Relaxed structures: Fm-3m PbF2(111) on F-43m InP(111)A

4 cells of PbF2(111) on 4 of InP(111)A, with [1-10] along [10-1]; the film is strained by −0.1% and −0.1% in the plane and +0.2% along its normal. The learned potential PET-MAD placed the film on the substrate, for up to three pairs of terminations. DFT then relaxed up to 6 Å on each side of the interface, with the rest of the substrate held and the rest of the film rigid, and the same atoms of each slab alone.

The interface (48 F, 28 In, 28 P and 24 Pb atoms), relaxed in r2SCAN+rVV10:
128
Lattice="8.3241 0 0 4.162 7.2089 0 0 0 56" pbc="T T F"
In 2.091 1.187 6.618
P 10.403 6.005 7.696
P 4.055 2.339 7.913
P 8.444 2.329 7.905
P 6.247 6.134 7.917
In 6.249 3.601 8.429
In 10.407 3.769 8.839
In 8.472 7.127 8.844
In 12.339 7.119 8.841
P 6.243 3.603 11.124
P 2.084 3.61 11.369
P 4.159 7.205 11.368
P 8.328 7.207 11.37
In 2.081 1.202 12.138
In 6.243 1.202 12.138
In 4.162 4.806 12.138
In 8.324 4.806 12.138
P 2.081 1.202 14.686
P 6.243 1.202 14.686
P 4.162 4.806 14.686
P 8.324 4.806 14.686
In 4.162 2.403 15.536
In 8.324 2.403 15.536
In 6.243 6.007 15.536
In 10.405 6.007 15.536
P 4.162 2.403 18.085
P 8.324 2.403 18.085
P 6.243 6.007 18.085
P 10.405 6.007 18.085
In 0 0 18.934
In 4.162 0 18.934
In 2.081 3.604 18.934
In 6.243 3.604 18.934
P 0 0 21.483
P 4.162 0 21.483
P 2.081 3.604 21.483
P 6.243 3.604 21.483
In 2.081 1.202 22.332
In 6.243 1.202 22.332
In 4.162 4.806 22.332
In 8.324 4.806 22.332
P 2.078 1.199 24.87
P 6.256 1.203 24.87
P 4.171 4.815 24.87
P 8.336 4.812 24.915
In 4.165 2.403 25.668
In 8.329 2.382 25.768
In 6.228 6.021 25.768
In 10.441 6.027 25.773
P 4.16 2.4 28.241
P 8.325 2.123 28.337
P 6.003 6.145 28.337
P 10.688 6.169 28.343
In 6.378 3.681 28.54
In 10.27 3.697 28.539
In 8.339 7.043 28.54
F 4.172 0.003 30.801
F 2.089 3.607 30.8
F 6.247 3.603 30.803
F 0.011 0 31.425
Pb 4.165 2.403 31.648
Pb 8.332 2.358 31.63
Pb 6.215 6.029 31.627
Pb 10.453 6.032 31.634
F 2.163 1.243 32.489
F 6.173 1.249 32.497
F 4.173 4.72 32.488
F 8.331 4.805 32.527
F 4.175 2.401 34.146
F 8.329 2.384 34.131
F 6.237 6.016 34.13
F 10.427 6.02 34.134
Pb 2.089 1.202 35.018
Pb 6.253 1.201 35.024
Pb 4.169 4.806 35.018
Pb 8.334 4.805 34.991
F 0.008 0 35.877
F 4.17 0 35.877
F 2.089 3.604 35.877
F 6.252 3.604 35.877
F 2.089 1.201 37.582
F 6.252 1.201 37.582
F 4.17 4.806 37.582
F 8.332 4.806 37.582
Pb 0.008 0 38.434
Pb 4.17 0 38.434
Pb 2.089 3.604 38.434
Pb 6.252 3.604 38.434
F 4.17 2.403 39.287
F 8.332 2.403 39.287
F 6.252 6.007 39.287
F 10.414 6.007 39.287
F 0.008 0 40.992
F 4.17 0 40.992
F 2.089 3.604 40.992
F 6.252 3.604 40.992
Pb 4.17 2.403 41.845
Pb 8.332 2.403 41.845
Pb 6.252 6.007 41.845
Pb 10.414 6.007 41.845
F 2.089 1.201 42.697
F 6.252 1.201 42.697
F 4.17 4.806 42.697
F 8.332 4.806 42.697
F 4.17 2.403 44.403
F 8.332 2.403 44.403
F 6.252 6.007 44.403
F 10.414 6.007 44.403
Pb 2.086 1.204 45.273
Pb 6.248 1.204 45.273
Pb 4.167 4.809 45.273
Pb 8.329 4.809 45.273
F 0.01 0.003 46.201
F 4.172 0.003 46.201
F 2.091 3.607 46.201
F 6.253 3.607 46.201
F 2.089 1.208 47.736
F 6.251 1.208 47.736
F 4.17 4.812 47.736
F 8.332 4.812 47.736
Pb 4.164 0.005 48.665
Pb 8.326 0.005 48.665
Pb 6.245 3.61 48.665
Pb 10.407 3.61 48.665
F 4.169 2.41 49.334
F 8.331 2.41 49.334
F 6.25 6.014 49.334
F 10.412 6.014 49.334

The strained slab of Fm-3m PbF2(111) alone (48 F and 24 Pb atoms), relaxed in r2SCAN+rVV10:
72
Lattice="8.3241 0 0 4.162 7.2089 0 0 0 32" pbc="T T F"
F 0.01 0 6.849
F 2.091 3.604 6.854
F 6.253 3.604 6.851
F 8.334 7.208 6.85
Pb 4.169 2.401 7.507
Pb 8.332 2.401 7.507
Pb 6.251 6.004 7.507
Pb 10.413 6.004 7.506
F 2.091 1.2 8.419
F 6.253 1.2 8.419
F 4.172 4.806 8.42
F 8.335 4.806 8.419
F 4.169 2.4 9.947
F 8.332 2.4 9.947
F 6.251 6.005 9.946
F 10.412 6.005 9.946
Pb 2.088 1.198 10.875
Pb 6.25 1.199 10.875
Pb 4.169 4.803 10.876
Pb 8.331 4.802 10.875
F 2.089 3.601 11.736
F 6.251 3.601 11.736
F 4.17 7.205 11.736
F 8.332 7.205 11.736
F 2.089 1.198 13.441
F 6.251 1.198 13.441
F 4.17 4.802 13.441
F 8.332 4.802 13.441
Pb 2.089 3.601 14.294
Pb 6.251 3.601 14.294
Pb 4.17 7.205 14.294
Pb 8.332 7.205 14.294
F 4.17 2.399 15.146
F 8.332 2.399 15.146
F 6.251 6.004 15.146
F 10.413 6.004 15.146
F 2.089 3.601 16.851
F 6.251 3.601 16.851
F 4.17 7.205 16.851
F 8.332 7.205 16.851
Pb 4.17 2.399 17.704
Pb 8.332 2.399 17.704
Pb 6.251 6.004 17.704
Pb 10.413 6.004 17.704
F 2.089 1.198 18.557
F 6.251 1.198 18.557
F 4.17 4.802 18.557
F 8.332 4.802 18.557
F 4.17 2.399 20.262
F 8.332 2.399 20.262
F 6.251 6.004 20.262
F 10.413 6.004 20.262
Pb 2.086 1.201 21.133
Pb 6.248 1.201 21.133
Pb 4.167 4.805 21.133
Pb 8.329 4.805 21.133
F 2.091 3.603 22.06
F 6.253 3.603 22.06
F 4.172 7.208 22.06
F 8.334 7.208 22.06
F 2.088 1.204 23.595
F 6.25 1.204 23.595
F 4.17 4.809 23.595
F 8.332 4.809 23.595
Pb 0.002 0.002 24.524
Pb 4.164 0.002 24.524
Pb 2.083 3.606 24.524
Pb 6.245 3.606 24.524
F 4.169 2.406 25.194
F 8.331 2.406 25.194
F 6.25 6.011 25.194
F 10.412 6.011 25.194

The interface (48 F, 28 In, 28 P and 24 Pb atoms), relaxed in r2SCAN+rVV10:
128
Lattice="8.3241 0 0 4.162 7.2089 0 0 0 56" pbc="T T F"
P 4.209 2.432 6.666
P 8.28 2.431 6.663
P 6.242 5.951 6.662
In 6.245 3.604 7.739
In 0.385 0.223 7.764
In 3.786 0.215 7.756
In 2.081 3.165 7.763
P 6.245 3.603 10.3
P 10.407 3.626 10.273
P 8.344 7.197 10.272
P 12.468 7.197 10.274
In 2.082 1.201 11.139
In 6.243 1.217 11.124
In 4.178 4.798 11.123
In 8.311 4.798 11.123
P 2.081 1.202 13.679
P 6.243 1.202 13.679
P 4.162 4.806 13.679
P 8.324 4.806 13.679
In 4.162 2.403 14.529
In 8.324 2.403 14.529
In 6.243 6.007 14.529
In 10.405 6.007 14.529
P 4.162 2.403 17.078
P 8.324 2.403 17.078
P 6.243 6.007 17.078
P 10.405 6.007 17.078
In 0 0 17.927
In 4.162 0 17.927
In 2.081 3.604 17.927
In 6.243 3.604 17.927
P 0 0 20.476
P 4.162 0 20.476
P 2.081 3.604 20.476
P 6.243 3.604 20.476
In 2.081 1.202 21.325
In 6.243 1.202 21.325
In 4.162 4.806 21.325
In 8.324 4.806 21.325
P 2.081 1.202 23.874
P 6.243 1.202 23.874
P 4.162 4.806 23.874
P 8.324 4.806 23.874
In 6.251 6.021 24.613
In 4.156 2.391 24.725
In 10.41 6.013 24.738
In 8.311 2.39 24.837
P 6.35 6.039 27.095
P 4.172 2.428 27.281
P 10.495 5.977 27.314
P 8.244 2.242 27.453
In 8.395 7.207 27.895
In 10.335 3.552 28.047
In 6.233 3.715 28.142
In 4.319 6.904 28.384
P 4.933 4.848 30.004
F 8.332 7.052 30.016
F 10.115 3.671 30.145
F 8.325 0.649 30.342
Pb 10.431 6.2 31.565
Pb 8.175 2.746 31.658
Pb 4.188 2.788 31.747
Pb 6.437 6.364 31.708
F 6.332 1.321 32.331
F 8.462 5.186 32.288
F 1.691 1.685 32.439
F 5.829 4.115 32.846
F 2.93 4.393 32.754
F 10.268 6.435 33.967
F 8.205 2.783 34.062
F 4.095 2.583 34.279
F 6.154 6.382 34.265
Pb 1.966 1.53 35.011
Pb 6.187 1.492 34.98
Pb 4.155 5.001 34.951
Pb 8.245 5.133 35.005
F 4.084 0.315 35.839
F 8.246 0.315 35.839
F 6.165 3.92 35.839
F 10.327 3.92 35.839
F 2.003 1.517 37.544
F 6.165 1.517 37.544
F 4.084 5.121 37.544
F 8.246 5.121 37.544
Pb 4.084 0.315 38.397
Pb 8.246 0.315 38.397
Pb 6.165 3.92 38.397
Pb 10.327 3.92 38.397
F 4.084 2.718 39.249
F 8.246 2.718 39.249
F 6.165 6.323 39.249
F 10.327 6.323 39.249
F 4.084 0.315 40.954
F 8.246 0.315 40.954
F 6.165 3.92 40.954
F 10.327 3.92 40.954
Pb 4.084 2.718 41.807
Pb 8.246 2.718 41.807
Pb 6.165 6.323 41.807
Pb 10.327 6.323 41.807
F 2.003 1.517 42.66
F 6.165 1.517 42.66
F 4.084 5.121 42.66
F 8.246 5.121 42.66
F 4.084 2.718 44.365
F 8.246 2.718 44.365
F 6.165 6.323 44.365
F 10.327 6.323 44.365
Pb 2 1.52 45.236
Pb 6.162 1.52 45.236
Pb 4.081 5.124 45.236
Pb 8.243 5.124 45.236
F 4.085 0.318 46.163
F 8.248 0.318 46.163
F 6.167 3.922 46.163
F 10.329 3.922 46.163
F 2.002 1.523 47.698
F 6.164 1.523 47.698
F 4.083 5.128 47.698
F 8.245 5.128 47.698
Pb 4.078 0.321 48.627
Pb 8.24 0.321 48.627
Pb 6.159 3.925 48.627
Pb 10.321 3.925 48.627
F 4.083 2.725 49.297
F 8.245 2.725 49.297
F 6.164 6.329 49.297
F 10.326 6.329 49.297
